Relaxed surfaces of NbO2Cl (P21/m)

Miller indices refer to the conventional cell with roughly a = 3.9 Å, b = 3.8 Å, c = 9.9 Å, beta = 101.4°. A slab's termination, or an adsorbate's site, needn't be the most stable one. Unless it was free, the lattice is the bulk crystal's, which may come from another functional.

A (001) slab (4 Cl, 4 Nb and 8 O atoms), relaxed in r2SCAN+rVV10:
16
Lattice="3.8154 0 0 0 3.9608 0 0 0 31.6397" pbc="T T F"
Cl 2.862 3.932 7.386
O 2.862 1.905 9.713
Nb 2.862 3.673 9.661
O 0.954 3.93 10.159
O 2.862 0.031 11.824
Nb 0.954 0.289 12.323
O 0.954 2.057 12.272
Cl 0.954 0.027 14.597
Cl 2.862 2.025 17.042
Nb 2.862 1.763 19.317
O 2.862 3.956 19.368
O 0.954 2.02 19.815
O 2.862 2.082 21.48
O 0.954 0.147 21.927
Nb 0.954 2.34 21.979
Cl 0.954 2.08 24.254

A (001) slab (6 Cl, 6 Nb and 12 O atoms), relaxed in r2SCAN+rVV10 with the first 8 atoms held:
24
Lattice="3.8154 0 0 0 3.9608 0 0 0 41.2898" pbc="T T F"
Cl 2.862 2.025 17.04
Nb 2.862 1.763 19.315
O 2.862 3.956 19.364
O 0.954 2.02 19.812
O 2.862 2.083 21.478
O 0.954 0.147 21.926
Nb 0.954 2.34 21.975
Cl 0.954 2.078 24.25
Cl 2.862 3.932 7.386
O 2.862 1.905 9.713
Nb 2.862 3.673 9.661
O 0.954 3.93 10.159
O 2.862 0.031 11.824
Nb 0.954 0.289 12.323
O 0.954 2.057 12.272
Cl 0.954 0.027 14.597
Cl 2.862 0.115 26.693
O 2.862 2.046 29.018
Nb 2.862 3.814 28.967
O 0.954 0.111 29.465
O 2.862 0.173 31.131
Nb 0.954 0.43 31.629
O 0.954 2.198 31.577
Cl 0.954 0.171 33.904
